Relaxed structures from a DFT study of these cases:
- the etch reaction MnO(s) + 2 Hacac(g) → Mn(acac)2(g) + H2O(g) of bulk MnO (R-3m)
- a top Mn atom (originally bonded to 5 O) carrying 2 acac (the surface has 2 H on its O atoms) on bare MnO(100)
- a top Mn atom (originally bonded to 5 O) carrying 1 acac (the surface has 1 H on its O atoms) on bare MnO(100)
- the reaction Mn* + 2 Hacac(g) → Mn vacancy holding 2 H + Mn(acac)2(g) at a top Mn atom (originally bonded to 5 O) on bare MnO(100)
- the reaction Mn(acac)* + Hacac(g) → Mn(acac)2* + H* (on O) at a top Mn atom (originally bonded to 5 O) on bare MnO(100)
- the reaction Mn(acac)2* + 2 H* (on O) → Mn vacancy holding 2 H + Mn(acac)2(g) at a top Mn atom (originally bonded to 5 O) on bare MnO(100)

They can include metastable forms and reference structures, such as a clean host or a free molecule. Learned potentials proposed many of the starting structures, and made any amorphous part.

A slab (C5H8Mn56O58), relaxed in r2SCAN+rVV10 with the first 28 atoms held:
127
Lattice="11.2559 0 0 -4.0993 12.0233 0 0 0 27.5" pbc="T T F"
Mn 9.128 0.386 6.017
O 6.982 0.799 6
Mn 4.816 1.245 6.017
O 2.669 1.659 6.001
Mn 0.503 2.103 6.017
O 9.612 2.517 6
Mn 7.446 2.962 6.017
O 5.299 3.377 6.001
Mn 3.133 3.821 6.017
O 0.987 4.235 6
Mn -1.179 4.68 6.017
O 7.929 5.094 6.001
Mn 5.764 5.538 6.017
O 3.617 5.953 6
Mn 1.45 6.398 6.017
O -0.696 6.812 6.001
Mn 8.394 7.256 6.017
O 6.247 7.67 6
Mn 4.081 8.115 6.016
O 1.934 8.53 6.001
Mn -0.232 8.974 6.017
O -2.378 9.388 6
Mn 6.711 9.833 6.017
O 4.565 10.247 6.001
Mn 2.399 10.691 6.017
O 0.252 11.105 6
Mn -1.914 11.551 6.016
O -4.061 11.965 6.001
O 9.175 0.331 8.185
Mn 7.018 0.749 8.171
O 4.863 1.18 8.177
Mn 2.701 1.603 8.17
O 0.54 2.048 8.186
Mn 9.647 2.468 8.183
O 7.501 2.909 8.196
Mn 5.335 3.319 8.174
O 3.169 3.756 8.188
Mn 1.02 4.182 8.184
O -1.139 4.621 8.201
Mn 7.959 5.044 8.182
O 5.821 5.464 8.192
Mn 3.652 5.899 8.174
O 1.48 6.323 8.195
Mn -0.66 6.765 8.18
O 8.448 7.173 8.201
Mn 6.29 7.615 8.176
O 4.124 8.043 8.178
Mn 1.977 8.472 8.173
O -0.188 8.889 8.191
Mn -2.344 9.327 8.175
O 6.756 9.762 8.178
Mn 4.602 10.195 8.169
O 2.445 10.624 8.177
Mn 0.291 11.048 8.168
O -1.866 11.482 8.178
Mn -4.022 11.912 8.169
O -2.294 9.292 10.35
O 4.638 10.157 10.349
O 0.327 11.009 10.347
O -3.999 11.865 10.349
Mn 9.204 0.273 10.375
O 7.053 0.698 10.355
Mn 4.893 1.126 10.368
O 2.74 1.556 10.353
Mn 0.584 1.98 10.39
O 9.7 2.456 10.411
Mn 7.527 2.85 10.401
O 5.357 3.276 10.36
Mn 3.212 3.706 10.382
O 1.016 4.127 10.413
Mn -1.117 4.589 10.366
Mn 5.842 5.424 10.379
O 3.684 5.846 10.354
Mn 1.529 6.276 10.399
Mn 8.489 7.12 10.419
O 6.307 7.569 10.353
Mn 4.166 8.005 10.373
O 2.013 8.434 10.358
Mn -0.145 8.854 10.375
Mn 6.796 9.715 10.369
Mn 2.48 10.578 10.374
Mn -1.834 11.429 10.373
O 8.03 4.979 10.471
O -0.621 6.67 10.47
Mn 7.067 0.63 12.537
O 4.897 1.041 12.544
Mn 2.784 1.44 12.533
O 0.66 1.853 12.547
O 7.499 2.743 12.532
Mn 5.387 3.169 12.538
O 5.783 5.392 12.545
Mn 3.731 5.818 12.539
O 1.65 6.241 12.531
O 8.455 7.173 12.515
Mn 6.359 7.549 12.537
O 4.227 7.997 12.545
Mn 2.098 8.377 12.535
O -0.065 8.873 12.539
Mn -2.277 9.229 12.532
O 6.814 9.705 12.535
Mn 4.683 10.105 12.536
O 2.534 10.541 12.546
Mn 0.374 10.938 12.531
O -1.799 11.34 12.54
Mn -3.928 11.778 12.535
O 9.235 0.211 12.55
Mn 9.713 2.234 12.564
O 3.264 3.61 12.555
Mn 1.221 4.011 12.565
Mn 7.86 4.95 12.668
Mn -0.511 6.8 12.665
O -0.912 4.287 12.839
H -1.138 4.624 13.731
O 8.267 4.905 14.667
O -0.637 6.432 14.667
H -0.318 8.986 15.247
H 5.804 5.647 15.252
C 7.903 5.755 15.542
C -1.266 7.112 15.541
C 8.701 6.812 16.002
C 6.51 5.59 16.088
C -0.549 8.319 16.084
H 6.408 4.59 16.515
H 0.407 8.007 16.509
H 6.251 6.336 16.837
H 8.282 7.458 16.762
H -1.125 8.859 16.834

A slab (C5H8Mn56O58), relaxed in r2SCAN+rVV10 with the first 28 atoms held:
127
Lattice="11.2559 0 0 -4.0993 12.0233 0 0 0 27.5" pbc="T T F"
Mn 9.128 0.386 6.017
O 6.982 0.799 6
Mn 4.816 1.245 6.017
O 2.669 1.659 6.001
Mn 0.503 2.103 6.017
O 9.612 2.517 6
Mn 7.446 2.962 6.017
O 5.299 3.377 6.001
Mn 3.133 3.821 6.017
O 0.987 4.235 6
Mn -1.179 4.68 6.017
O 7.929 5.094 6.001
Mn 5.764 5.538 6.017
O 3.617 5.953 6
Mn 1.45 6.398 6.017
O -0.696 6.812 6.001
Mn 8.394 7.256 6.017
O 6.247 7.67 6
Mn 4.081 8.115 6.016
O 1.934 8.53 6.001
Mn -0.232 8.974 6.017
O -2.378 9.388 6
Mn 6.711 9.833 6.017
O 4.565 10.247 6.001
Mn 2.399 10.691 6.017
O 0.252 11.105 6
Mn -1.914 11.551 6.016
O -4.061 11.965 6.001
O 9.175 0.333 8.185
Mn 7.016 0.75 8.171
O 4.86 1.183 8.178
Mn 2.7 1.605 8.172
O 0.539 2.056 8.191
Mn 9.642 2.471 8.183
O 7.498 2.905 8.192
Mn 5.335 3.321 8.174
O 3.163 3.757 8.193
Mn 1.021 4.187 8.186
O -1.132 4.622 8.2
Mn 7.959 5.041 8.183
O 5.816 5.47 8.188
Mn 3.647 5.9 8.175
O 1.477 6.322 8.202
Mn -0.661 6.767 8.18
O 8.448 7.175 8.196
Mn 6.289 7.618 8.172
O 4.125 8.041 8.178
Mn 1.977 8.47 8.174
O -0.186 8.89 8.191
Mn -2.342 9.332 8.172
O 6.759 9.766 8.177
Mn 4.603 10.195 8.169
O 2.447 10.624 8.176
Mn 0.292 11.051 8.167
O -1.869 11.482 8.178
Mn -4.023 11.917 8.17
O 6.304 7.576 10.347
O 0.321 11.015 10.345
O -4.006 11.869 10.347
Mn 9.198 0.276 10.375
O 7.048 0.704 10.359
Mn 4.888 1.132 10.37
O 2.739 1.567 10.357
Mn 0.578 1.996 10.391
O 9.677 2.46 10.415
Mn 7.518 2.854 10.41
O 5.361 3.284 10.352
Mn 3.206 3.714 10.39
Mn -1.094 4.584 10.367
O 8.028 4.984 10.425
Mn 5.83 5.431 10.371
O 3.689 5.855 10.363
Mn 1.52 6.271 10.415
Mn 8.48 7.144 10.401
Mn 4.158 8.011 10.37
O 2.007 8.447 10.353
Mn -0.145 8.863 10.372
O -2.299 9.296 10.353
Mn 6.791 9.722 10.368
O 4.635 10.159 10.351
Mn 2.476 10.585 10.375
Mn -1.84 11.438 10.372
O 1.016 4.138 10.46
O -0.638 6.676 10.472
Mn 7.052 0.628 12.542
O 4.871 1.015 12.542
Mn 2.772 1.445 12.533
O 0.635 1.876 12.526
Mn 5.392 3.169 12.536
O 3.332 3.626 12.548
Mn 3.743 5.833 12.541
O 1.643 6.288 12.522
O 8.444 7.156 12.524
Mn 6.351 7.556 12.535
O 4.229 7.994 12.542
Mn 2.092 8.38 12.534
O -0.097 8.888 12.537
Mn -2.286 9.24 12.536
O 6.814 9.709 12.537
Mn 4.679 10.105 12.536
O 2.529 10.532 12.548
Mn 0.361 10.94 12.531
O -1.824 11.357 12.537
Mn -3.94 11.793 12.53
O 9.224 0.216 12.553
Mn 9.711 2.23 12.571
O 7.439 2.742 12.558
Mn 7.893 4.987 12.583
O 5.847 5.414 12.553
Mn 1.269 4 12.667
Mn -0.552 6.823 12.658
O -1.339 4.338 12.859
H -0.979 4.567 13.74
O 0.843 4.137 14.656
O -0.692 6.477 14.658
H 3.396 3.827 15.249
H 0.041 8.939 15.278
C 1.514 4.762 15.541
C 0.144 6.838 15.548
C 1.2 6.043 16.013
C 2.722 4.048 16.084
C -0.039 8.225 16.105
H 2.413 3.086 16.5
H -1.05 8.32 16.506
H 3.254 4.62 16.842
H 1.835 6.458 16.785
H 0.686 8.476 16.876

A slab (C5H8Mn56O58), relaxed in r2SCAN+rVV10 with the first 28 atoms held:
127
Lattice="11.2559 0 0 -4.0993 12.0233 0 0 0 27.5" pbc="T T F"
Mn 9.128 0.386 6.017
O 6.982 0.799 6
Mn 4.816 1.245 6.017
O 2.669 1.659 6.001
Mn 0.503 2.103 6.017
O 9.612 2.517 6
Mn 7.446 2.962 6.017
O 5.299 3.377 6.001
Mn 3.133 3.821 6.017
O 0.987 4.235 6
Mn -1.179 4.68 6.017
O 7.929 5.094 6.001
Mn 5.764 5.538 6.017
O 3.617 5.953 6
Mn 1.45 6.398 6.017
O -0.696 6.812 6.001
Mn 8.394 7.256 6.017
O 6.247 7.67 6
Mn 4.081 8.115 6.016
O 1.934 8.53 6.001
Mn -0.232 8.974 6.017
O -2.378 9.388 6
Mn 6.711 9.833 6.017
O 4.565 10.247 6.001
Mn 2.399 10.691 6.017
O 0.252 11.105 6
Mn -1.914 11.551 6.016
O -4.061 11.965 6.001
O 9.176 0.329 8.185
Mn 7.019 0.75 8.171
O 4.864 1.18 8.177
Mn 2.701 1.604 8.17
O 0.539 2.049 8.186
Mn 9.645 2.466 8.182
O 7.5 2.911 8.196
Mn 5.333 3.319 8.174
O 3.168 3.757 8.188
Mn 1.02 4.182 8.183
O -1.142 4.618 8.199
Mn 7.956 5.046 8.181
O 5.819 5.464 8.192
Mn 3.65 5.9 8.174
O 1.478 6.323 8.195
Mn -0.662 6.765 8.18
O 8.448 7.173 8.201
Mn 6.289 7.615 8.176
O 4.124 8.042 8.177
Mn 1.977 8.472 8.173
O -0.186 8.887 8.191
Mn -2.343 9.328 8.175
O 6.758 9.762 8.177
Mn 4.602 10.193 8.169
O 2.446 10.624 8.176
Mn 0.291 11.048 8.169
O -1.865 11.482 8.177
Mn -4.021 11.911 8.17
O 4.627 10.156 10.349
O 0.317 11.011 10.349
O -4.008 11.865 10.35
Mn 9.196 0.272 10.376
O 7.045 0.698 10.355
Mn 4.887 1.125 10.368
O 2.734 1.553 10.353
Mn 0.578 1.978 10.391
O 9.694 2.454 10.412
Mn 7.522 2.85 10.401
O 5.351 3.275 10.36
Mn 3.205 3.703 10.382
O 1.008 4.125 10.413
Mn -1.124 4.586 10.36
Mn 5.833 5.423 10.378
O 3.673 5.844 10.353
Mn 1.52 6.276 10.4
Mn 8.48 7.12 10.42
O 6.296 7.569 10.353
Mn 4.155 8.003 10.374
O 2.001 8.435 10.359
Mn -0.154 8.857 10.375
O -2.305 9.291 10.35
Mn 6.786 9.715 10.369
Mn 2.471 10.578 10.374
Mn -1.843 11.428 10.373
O 8.024 4.979 10.471
O -0.631 6.668 10.47
Mn 7.059 0.629 12.538
O 4.887 1.04 12.544
Mn 2.775 1.439 12.533
O 0.653 1.852 12.548
O 7.49 2.742 12.532
Mn 5.379 3.169 12.538
O 5.774 5.391 12.543
Mn 3.721 5.815 12.539
O 1.64 6.24 12.532
O 8.444 7.173 12.516
Mn 6.348 7.547 12.537
O 4.216 7.996 12.545
Mn 2.088 8.376 12.535
O -0.075 8.871 12.538
Mn -2.287 9.227 12.533
O 6.803 9.704 12.535
Mn 4.673 10.103 12.537
O 2.524 10.54 12.546
Mn 0.364 10.937 12.532
O -1.808 11.338 12.54
Mn -3.937 11.777 12.535
O 9.227 0.211 12.55
Mn 9.704 2.233 12.566
O 3.255 3.609 12.555
Mn 1.211 4.008 12.566
Mn 7.852 4.949 12.668
Mn -0.52 6.797 12.663
O -0.921 4.283 12.846
H -1.145 4.621 13.738
O 8.249 4.905 14.669
O -0.651 6.431 14.667
H -0.337 8.99 15.24
H 5.787 5.657 15.251
C 7.887 5.758 15.542
C -1.281 7.113 15.539
C 8.686 6.814 16.001
C 6.493 5.597 16.087
C -0.565 8.322 16.078
H 6.388 4.596 16.512
H 0.393 8.012 16.501
H 6.236 6.342 16.837
H 8.267 7.462 16.759
H -1.139 8.861 16.83

A slab (C10H16Mn56O60), relaxed in r2SCAN+rVV10 with the first 28 atoms held:
142
Lattice="11.2559 0 0 -4.0993 12.0233 0 0 0 27.5" pbc="T T F"
Mn 9.128 0.386 6.017
O 6.982 0.799 6
Mn 4.816 1.245 6.017
O 2.669 1.659 6.001
Mn 0.503 2.103 6.017
O 9.612 2.517 6
Mn 7.446 2.962 6.017
O 5.299 3.377 6.001
Mn 3.133 3.821 6.017
O 0.987 4.235 6
Mn -1.179 4.68 6.017
O 7.929 5.094 6.001
Mn 5.764 5.538 6.017
O 3.617 5.953 6
Mn 1.45 6.398 6.017
O -0.696 6.812 6.001
Mn 8.394 7.256 6.017
O 6.247 7.67 6
Mn 4.081 8.115 6.016
O 1.934 8.53 6.001
Mn -0.232 8.974 6.017
O -2.378 9.388 6
Mn 6.711 9.833 6.017
O 4.565 10.247 6.001
Mn 2.399 10.691 6.017
O 0.252 11.105 6
Mn -1.914 11.551 6.016
O -4.061 11.965 6.001
O 9.179 0.328 8.178
Mn 7.01 0.746 8.16
O 4.856 1.166 8.18
Mn 2.702 1.607 8.168
O 0.547 2.051 8.188
Mn 9.647 2.476 8.18
O 7.489 2.898 8.189
Mn 5.33 3.322 8.171
O 3.16 3.757 8.191
Mn 1.009 4.195 8.188
O -1.143 4.598 8.199
Mn 7.968 5.04 8.183
O 5.812 5.47 8.19
Mn 3.647 5.9 8.173
O 1.505 6.326 8.199
Mn -0.653 6.753 8.164
O 8.42 7.179 8.179
Mn 6.293 7.621 8.178
O 4.138 8.049 8.189
Mn 1.955 8.475 8.184
O -0.187 8.908 8.185
Mn -2.322 9.321 8.18
O 6.767 9.764 8.186
Mn 4.603 10.191 8.169
O 2.451 10.623 8.175
Mn 0.283 11.022 8.182
O -1.874 11.474 8.185
Mn -4.022 11.916 8.168
Mn 9.204 0.276 10.343
O 7.05 0.692 10.348
O 5.347 3.256 10.347
O -0.668 6.698 10.294
Mn 4.876 1.108 10.359
O 2.727 1.565 10.352
Mn 0.575 2.009 10.383
O 9.666 2.443 10.401
Mn 7.508 2.837 10.377
Mn 3.205 3.733 10.376
Mn -1.096 4.631 10.437
O 7.99 4.997 10.425
Mn 5.804 5.431 10.368
O 3.693 5.859 10.374
Mn 1.5 6.294 10.414
Mn 8.531 7.121 10.378
O 6.385 7.56 10.404
Mn 4.161 7.97 10.352
O 2.024 8.468 10.387
O -2.309 9.249 10.394
Mn 6.799 9.721 10.368
O 4.66 10.161 10.352
Mn 2.472 10.583 10.357
O 0.312 10.971 10.368
Mn -1.824 11.429 10.355
O -3.986 11.884 10.354
O 1.014 4.136 10.459
Mn -0.142 8.752 10.487
Mn 7.039 0.624 12.527
O 4.87 0.992 12.536
Mn 2.783 1.45 12.519
Mn 9.707 2.199 12.533
O 7.392 2.689 12.542
Mn 5.338 3.129 12.523
Mn 7.781 4.825 12.546
O 5.82 5.353 12.541
O 1.685 6.3 12.45
Mn 6.26 7.573 12.549
O 4.322 8.083 12.517
Mn -2.273 9.328 12.541
O 6.893 9.751 12.546
Mn 4.766 10.169 12.523
Mn 0.372 10.912 12.538
O -1.809 11.419 12.535
Mn -3.912 11.832 12.526
O 9.259 0.212 12.555
O 0.625 1.938 12.573
O 3.295 3.568 12.551
Mn 1.294 4.003 12.62
Mn 2.316 8.488 12.567
O -0.239 8.874 12.622
O 2.546 10.583 12.551
O 9.779 4.286 12.689
Mn 3.744 5.792 12.716
O 8.264 7.11 12.811
H -1.021 4.644 13.47
Mn 0.199 7.062 13.552
H 8.695 7.028 13.682
O 0.462 4.897 14.39
O 1.737 8.139 14.611
O 3.594 5.984 14.778
O -1.287 6.898 14.964
H 6.188 6.224 15.311
H 2.043 10.657 15.392
C 4.151 6.756 15.604
C 2.445 8.587 15.585
H 1.3 2.771 15.702
C 0.585 4.768 15.661
H 2.549 4.014 15.75
C 1.561 3.742 16.135
C 5.488 6.318 16.15
C 3.609 7.983 16.053
C -1.065 6.545 16.176
C 1.983 9.89 16.172
H 0.93 9.805 16.452
H 5.394 5.321 16.586
C -0.154 5.55 16.555
H 4.15 8.504 16.832
H 5.893 7.007 16.889
H 8.338 7.125 17.035
H 2.57 10.204 17.034
H -1.665 8.349 17.128
H 1.595 3.663 17.219
C -1.852 7.277 17.222
H -0.014 5.373 17.613
H -1.614 6.951 18.233

A slab (C10H16Mn56O60), relaxed in r2SCAN+rVV10 with the first 28 atoms held:
142
Lattice="11.2559 0 0 -4.0993 12.0233 0 0 0 27.5" pbc="T T F"
Mn 9.128 0.386 6.017
O 6.982 0.799 6
Mn 4.816 1.245 6.017
O 2.669 1.659 6.001
Mn 0.503 2.103 6.017
O 9.612 2.517 6
Mn 7.446 2.962 6.017
O 5.299 3.377 6.001
Mn 3.133 3.821 6.017
O 0.987 4.235 6
Mn -1.179 4.68 6.017
O 7.929 5.094 6.001
Mn 5.764 5.538 6.017
O 3.617 5.953 6
Mn 1.45 6.398 6.017
O -0.696 6.812 6.001
Mn 8.394 7.256 6.017
O 6.247 7.67 6
Mn 4.081 8.115 6.016
O 1.934 8.53 6.001
Mn -0.232 8.974 6.017
O -2.378 9.388 6
Mn 6.711 9.833 6.017
O 4.565 10.247 6.001
Mn 2.399 10.691 6.017
O 0.252 11.105 6
Mn -1.914 11.551 6.016
O -4.061 11.965 6.001
O 9.178 0.327 8.178
Mn 7.013 0.751 8.162
O 4.863 1.176 8.174
Mn 2.704 1.603 8.164
O 0.549 2.045 8.183
Mn 9.65 2.474 8.177
O 7.493 2.908 8.194
Mn 5.331 3.325 8.173
O 3.167 3.755 8.184
Mn 1.008 4.201 8.186
O -1.157 4.6 8.197
Mn 7.961 5.05 8.184
O 5.81 5.469 8.2
Mn 3.638 5.902 8.178
O 1.501 6.331 8.196
Mn -0.651 6.753 8.162
O 8.421 7.175 8.189
Mn 6.299 7.617 8.186
O 4.14 8.043 8.184
Mn 1.962 8.467 8.181
O -0.18 8.91 8.185
Mn -2.327 9.314 8.186
O 6.767 9.758 8.187
Mn 4.608 10.192 8.165
O 2.454 10.621 8.176
Mn 0.285 11.031 8.177
O -1.87 11.472 8.181
Mn -4.018 11.908 8.168
Mn 9.206 0.276 10.344
O 7.053 0.713 10.348
O 2.73 1.565 10.348
O -0.656 6.703 10.289
Mn 4.157 7.999 10.343
O 4.647 10.161 10.347
O -3.985 11.878 10.349
Mn 4.878 1.127 10.356
Mn 0.578 2.003 10.37
O 9.675 2.437 10.392
Mn 7.515 2.851 10.383
O 5.344 3.276 10.363
Mn 3.186 3.724 10.362
O 1.024 4.149 10.408
Mn -1.113 4.632 10.412
Mn 5.818 5.44 10.383
O 3.655 5.864 10.376
Mn 8.538 7.109 10.425
O 6.35 7.564 10.403
O 2.027 8.454 10.395
Mn -0.144 8.777 10.441
O -2.311 9.261 10.397
Mn 6.808 9.718 10.38
Mn 2.465 10.596 10.351
O 0.324 11.016 10.354
Mn -1.821 11.428 10.357
O 7.994 4.998 10.494
Mn 1.455 6.325 10.466
O 9.258 0.23 12.547
Mn 7.055 0.648 12.525
O 4.861 1.04 12.545
Mn 2.76 1.46 12.525
O 0.658 1.896 12.549
Mn 9.748 2.193 12.53
Mn 5.295 3.152 12.524
Mn 3.706 5.785 12.547
O 4.257 8.031 12.536
O -0.073 8.928 12.532
O 6.828 9.761 12.545
Mn 4.746 10.166 12.509
O 2.582 10.62 12.544
Mn 0.379 10.965 12.546
O -1.811 11.389 12.55
Mn -3.916 11.812 12.521
O 7.416 2.698 12.563
O 3.225 3.608 12.554
Mn 1.171 4.042 12.566
O -1.087 4.225 12.616
Mn 7.779 4.735 12.624
O 5.749 5.36 12.554
O 1.65 6.213 12.593
Mn 6.234 7.574 12.553
Mn 2.251 8.522 12.575
Mn -2.226 9.324 12.565
O 8.304 7.287 12.689
H -1.063 4.69 13.479
H 8.603 6.939 13.546
Mn 0.13 7.16 13.653
O 8.389 5.273 14.514
O 1.659 8.265 14.709
O -0.107 5.415 14.786
O -1.246 8.133 14.948
H 3.105 10.531 14.974
H -2.883 10.2 15.277
C 1.47 9.287 15.461
C -1.041 9.19 15.615
H 6.827 3.495 15.75
C 8.424 4.884 15.722
C 0.223 9.755 15.888
C 2.709 10.031 15.866
C -0.388 5.223 16.019
C -2.27 9.889 16.131
H 6.352 5.136 16.152
H 3.467 9.322 16.203
C 7.133 4.388 16.307
C -1.664 4.905 16.499
H 0.23 10.642 16.507
H 2.523 10.777 16.637
H 1.571 4.679 16.655
H -2.87 9.181 16.707
H -2.043 10.763 16.737
H 1.154 6.363 16.912
C 0.763 5.343 16.974
H 7.209 4.14 17.364
H 9.5 4.659 17.548
H 0.487 5.122 18.003

A slab (H2Mn55O56, net moment 5 μB), relaxed in r2SCAN+rVV10 with the first 28 atoms held:
113
Lattice="11.2559 0 0 -4.0993 12.0233 0 0 0 27.5" pbc="T T F"
Mn 9.128 0.386 6.017
O 6.982 0.799 6
Mn 4.816 1.245 6.017
O 2.669 1.659 6.001
Mn 0.503 2.103 6.017
O 9.612 2.517 6
Mn 7.446 2.962 6.017
O 5.299 3.377 6.001
Mn 3.133 3.821 6.017
O 0.987 4.235 6
Mn -1.179 4.68 6.017
O 7.929 5.094 6.001
Mn 5.764 5.538 6.017
O 3.617 5.953 6
Mn 1.45 6.398 6.017
O -0.696 6.812 6.001
Mn 8.394 7.256 6.017
O 6.247 7.67 6
Mn 4.081 8.115 6.016
O 1.934 8.53 6.001
Mn -0.232 8.974 6.017
O -2.378 9.388 6
Mn 6.711 9.833 6.017
O 4.565 10.247 6.001
Mn 2.399 10.691 6.017
O 0.252 11.105 6
Mn -1.914 11.551 6.016
O -4.061 11.965 6.001
O 9.171 0.314 8.176
Mn 7.012 0.73 8.162
O 4.856 1.162 8.186
Mn 2.699 1.611 8.165
O 0.551 2.052 8.189
Mn 9.648 2.475 8.174
O 7.48 2.886 8.181
Mn 5.33 3.328 8.172
O 3.167 3.754 8.189
Mn 1.009 4.206 8.188
O -1.144 4.604 8.194
Mn 7.976 5.043 8.177
O 5.818 5.472 8.187
Mn 3.65 5.895 8.179
O 1.514 6.333 8.197
Mn -0.651 6.745 8.161
O 8.425 7.195 8.181
Mn 6.298 7.614 8.181
O 4.14 8.045 8.192
Mn 1.961 8.46 8.179
O -0.185 8.922 8.183
Mn -2.339 9.329 8.181
O 6.763 9.768 8.19
Mn 4.596 10.189 8.168
O 2.439 10.605 8.187
Mn 0.284 11.038 8.183
O -1.87 11.479 8.186
Mn -4.025 11.921 8.172
Mn 9.197 0.267 10.35
O 9.65 2.406 10.347
O -0.653 6.739 10.283
O 7.027 0.656 10.354
Mn 4.877 1.121 10.358
O 2.729 1.573 10.356
Mn 0.561 2.032 10.379
Mn 7.513 2.809 10.351
O 5.354 3.258 10.355
Mn 3.182 3.719 10.381
O 1.024 4.178 10.42
O 7.98 4.995 10.391
Mn 5.853 5.411 10.381
O 3.722 5.848 10.37
Mn 8.534 7.134 10.403
O 6.374 7.563 10.403
Mn 4.182 7.972 10.356
O 2.001 8.417 10.402
Mn -0.178 8.79 10.405
O -2.31 9.3 10.408
Mn 6.775 9.725 10.368
O 4.627 10.138 10.36
Mn 2.457 10.547 10.387
O 0.298 10.953 10.411
Mn -1.839 11.463 10.363
O -4 11.888 10.362
Mn -1.13 4.643 10.457
Mn 1.459 6.311 10.468
O 9.221 0.238 12.545
Mn 7.099 0.592 12.519
O 4.924 1.031 12.546
Mn 2.733 1.534 12.54
O 0.611 1.993 12.549
Mn 9.727 2.303 12.523
O 7.433 2.678 12.523
Mn 5.36 3.137 12.527
Mn 7.994 4.679 12.526
Mn 3.775 5.656 12.531
O 4.314 7.993 12.544
Mn 2.255 8.257 12.53
O 6.799 9.776 12.549
Mn 4.698 10.121 12.536
Mn -3.977 11.884 12.528
O 3.277 3.599 12.553
Mn 0.953 4.218 12.588
O -1.24 4.342 12.583
O 5.953 5.335 12.574
O 1.796 6.236 12.59
Mn 6.279 7.477 12.559
Mn -2.4 9.461 12.558
O 2.514 10.433 12.571
Mn 0.407 11.035 12.565
O -1.829 11.478 12.556
O 8.404 7.343 12.677
O -0.255 8.993 12.678
H -2.176 6.826 13.136
H -0.153 8.18 13.19

A slab (H2Mn55O56, net moment 5 μB), relaxed in r2SCAN+rVV10 with the first 28 atoms held:
113
Lattice="11.2559 0 0 -4.0993 12.0233 0 0 0 27.5" pbc="T T F"
Mn 9.128 0.386 6.017
O 6.982 0.799 6
Mn 4.816 1.245 6.017
O 2.669 1.659 6.001
Mn 0.503 2.103 6.017
O 9.612 2.517 6
Mn 7.446 2.962 6.017
O 5.299 3.377 6.001
Mn 3.133 3.821 6.017
O 0.987 4.235 6
Mn -1.179 4.68 6.017
O 7.929 5.094 6.001
Mn 5.764 5.538 6.017
O 3.617 5.953 6
Mn 1.45 6.398 6.017
O -0.696 6.812 6.001
Mn 8.394 7.256 6.017
O 6.247 7.67 6
Mn 4.081 8.115 6.016
O 1.934 8.53 6.001
Mn -0.232 8.974 6.017
O -2.378 9.388 6
Mn 6.711 9.833 6.017
O 4.565 10.247 6.001
Mn 2.399 10.691 6.017
O 0.252 11.105 6
Mn -1.914 11.551 6.016
O -4.061 11.965 6.001
Mn -0.673 6.763 8.108
O 9.172 0.31 8.169
Mn 7.023 0.755 8.17
O 4.864 1.187 8.171
Mn 2.708 1.602 8.172
O 0.548 2.038 8.178
Mn 9.647 2.457 8.169
O 7.498 2.909 8.185
Mn 5.335 3.327 8.176
O 3.174 3.772 8.186
Mn 1.024 4.172 8.183
O -1.121 4.651 8.209
Mn 7.967 5.035 8.19
O 5.81 5.475 8.195
Mn 3.654 5.898 8.19
O 1.454 6.335 8.21
O 8.472 7.177 8.215
Mn 6.274 7.608 8.173
O 4.105 8.034 8.184
Mn 1.973 8.482 8.183
O -0.191 8.863 8.217
Mn -2.338 9.33 8.184
O 6.761 9.745 8.183
Mn 4.61 10.184 8.172
O 2.439 10.618 8.181
Mn 0.292 11.055 8.167
O -1.861 11.471 8.181
Mn -4.019 11.896 8.167
O 7.049 0.719 10.349
O 2.735 1.555 10.344
O 9.68 2.379 10.331
O 6.263 7.571 10.347
O 4.625 10.151 10.346
O 0.341 11.05 10.336
O -3.987 11.843 10.333
Mn 9.215 0.259 10.374
Mn 4.893 1.15 10.374
Mn 0.581 1.947 10.373
Mn 7.52 2.856 10.404
O 5.359 3.291 10.362
Mn 3.208 3.697 10.405
O 1.051 4.151 10.378
Mn -1.105 4.475 10.423
O 8.026 5.003 10.388
Mn 5.852 5.419 10.421
O 3.651 5.851 10.405
Mn 1.562 6.274 10.384
Mn 8.397 7.155 10.416
Mn 4.15 8.011 10.406
O 1.987 8.407 10.388
Mn -0.13 8.929 10.43
O -2.288 9.255 10.371
Mn 6.801 9.71 10.4
Mn 2.492 10.614 10.367
Mn -1.832 11.418 10.394
O -0.6 6.685 10.623
H -0.686 6.72 11.593
O 9.271 0.243 12.54
Mn 7.097 0.657 12.54
Mn 2.787 1.474 12.536
O 0.676 1.839 12.526
O 7.5 2.762 12.547
Mn 1.04 3.912 12.527
O 8.317 7.129 12.528
Mn 2.046 8.527 12.54
O -0.004 9.012 12.542
O 6.785 9.699 12.538
Mn 4.701 10.11 12.543
O 2.608 10.608 12.536
O -1.828 11.34 12.533
Mn -3.918 11.756 12.543
O 4.884 1.08 12.554
Mn 9.699 2.272 12.563
Mn 5.446 3.222 12.557
O 3.189 3.645 12.556
O -1.067 4.261 12.552
Mn 8.218 5.011 12.569
O 5.838 5.33 12.563
Mn 3.817 5.739 12.589
Mn 6.312 7.555 12.575
O 4.168 7.962 12.568
Mn -2.162 9.114 12.553
Mn 0.349 11.024 12.564
O 1.689 6.229 12.687
H 0.98 6.357 13.333
